Relaxed structures from a DFT study of gaseous Bi(vinyl)3; name: trivinylbismuth

They can include metastable forms and fragments. An ion may have rearranged or come apart. Learned potentials proposed many of the starting structures.

The neutral form of Bi(vinyl)3 (1 Bi, 6 C and 9 H atoms, singlet), relaxed in ωB97X-D3(BJ):
16
pbc="F F F"
Bi -1.698 0.083 -0.678
C -0.111 1.473 1.682
C -1.215 0.795 1.363
H 0.074 1.825 2.706
H 0.659 1.702 0.937
H -1.961 0.586 2.142
C 1.225 0.622 -1.767
C -0.001 1.133 -1.64
H 2.03 1.172 -2.272
H 1.481 -0.367 -1.369
H -0.214 2.128 -2.053
C 0.146 -2.156 0.59
C -0.617 -1.838 -0.458
H 0.645 -3.132 0.666
H 0.312 -1.454 1.415
H -0.755 -2.571 -1.264

The cation of Bi(vinyl)3 (1 Bi, 6 C and 9 H atoms, charge +1, doublet), relaxed in ωB97X-D3(BJ):
16
pbc="F F F"
Bi 0.515 0.516 0.944
C 2.23 0.871 -1.572
C 1.984 0.021 -0.573
H 2.96 0.62 -2.351
H 1.724 1.839 -1.673
H 2.517 -0.926 -0.438
C -1.399 0.941 -1.417
C -1.267 1.196 -0.115
H -0.641 0.415 -2.006
H -2.308 1.251 -1.949
H -2.01 1.738 0.477
C -1.318 -1.65 2.066
C -0.031 -1.311 1.985
H -2.127 -1.037 1.651
H -1.615 -2.591 2.546
H 0.786 -1.893 2.424

The anion of Bi(vinyl)3 (1 Bi, 6 C and 9 H atoms, charge -1, doublet), relaxed in ωB97X-D3(BJ):
16
pbc="F F F"
Bi 0.711 -0.344 -1.114
C 0.169 2.196 0.799
C -0.246 1.489 -0.264
H -0.315 3.136 1.105
H 1.015 1.862 1.413
H -1.091 1.879 -0.85
C 2.694 -1.401 1.296
C 1.541 -0.748 1.067
H 3.008 -1.762 2.291
H 3.4 -1.621 0.478
H 0.872 -0.58 1.929
C -2.621 -0.62 -1.335
C -1.433 -0.869 -1.919
H -2.702 0.055 -0.471
H -3.567 -1.076 -1.672
H -1.436 -1.597 -2.753
